Relaxed surfaces of MgK2Se2 (Ibam)

Miller indices refer to the conventional cell with roughly a = 7.0 Å, b = 13.2 Å, c = 6.7 Å. A slab's termination, or an adsorbate's site, needn't be the most stable one. Unless it was free, the lattice is the bulk crystal's, which may come from another functional.

A (130) slab (12 K, 6 Mg and 12 Se atoms), relaxed in r2SCAN+rVV10:
30
Lattice="6.5069 0 0 3.2535 12.5325 0 0 0 28.8172" pbc="T T F"
K 6.507 5.734 7.912
Se 3.253 5.831 8.821
Se 6.507 8.141 10.327
K 3.253 9.091 10.296
Mg 1.634 6.172 10.793
Mg 4.872 6.172 10.793
K 3.253 3.096 10.906
Se 6.507 4.213 11.002
K 6.507 11.03 11.701
Se 3.253 11.545 12.484
Se 3.253 6.653 12.734
K 6.507 7.258 13.682
Se 3.253 1.492 13.772
K 6.507 2.669 13.822
Mg 4.841 12.151 14.409
Mg 8.173 12.151 14.409
K 3.253 9.101 14.995
Se 6.507 10.278 15.045
K 3.253 4.512 15.135
Se 6.507 5.117 16.083
Se 6.507 0.225 16.333
K 3.253 0.74 17.116
Se 3.253 7.557 17.815
K 6.507 8.674 17.911
Mg 1.619 5.598 18.024
Mg 4.888 5.598 18.024
K 6.507 2.679 18.522
Se 3.253 3.63 18.49
Se 6.507 5.939 19.996
K 3.253 6.036 20.905

A (110) slab (8 K, 4 Mg and 8 Se atoms), relaxed in r2SCAN+rVV10:
20
Lattice="6.5069 0 0 3.2535 7.4525 0 0 0 27.9288" pbc="T T F"
K 6.507 0.47 7.99
Se 3.253 0.496 8.919
K 6.507 4.64 9.677
Se 3.253 5.581 10.257
Mg 1.648 0 10.877
Mg 4.859 0 10.877
Se 6.507 1.921 11.391
K 3.253 2.869 11.963
Se 6.507 6.936 12.814
K 3.253 6.939 13.902
K 6.507 3.919 14.027
Se 3.253 3.923 15.115
K 3.253 0.537 15.966
Se 6.507 1.485 16.538
Mg 1.648 3.406 17.052
Mg 4.859 3.406 17.052
Se 6.507 5.278 17.672
K 3.253 6.218 18.252
Se 3.253 2.91 19.01
K 6.507 2.935 19.939

A (100) slab (12 K, 6 Mg and 12 Se atoms), relaxed in r2SCAN+rVV10:
30
Lattice="6.5069 0 0 0 13.0918 0 0 0 27.5544" pbc="T T F"
K 0 4.727 7.94
K 3.253 8.364 7.94
Se 3.253 5.181 8.762
Se 0 7.911 8.762
Mg 1.627 6.546 10.241
Mg 4.88 6.546 10.241
K 0 1.904 11.438
K 3.253 11.188 11.438
Se 0 5.132 11.641
Se 3.253 7.96 11.641
Se 3.253 1.368 12.329
Se 0 11.724 12.329
K 3.253 4.563 12.594
K 0 8.529 12.594
Mg 1.627 0 13.777
Mg 4.88 0 13.777
K 0 4.563 14.961
K 3.253 8.529 14.961
Se 0 1.368 15.226
Se 3.253 11.724 15.226
Se 3.253 5.132 15.913
Se 0 7.96 15.913
K 3.253 1.904 16.116
K 0 11.188 16.116
Mg 1.627 6.546 17.313
Mg 4.88 6.546 17.313
Se 0 5.181 18.792
Se 3.253 7.911 18.792
K 3.253 4.727 19.615
K 0 8.364 19.615
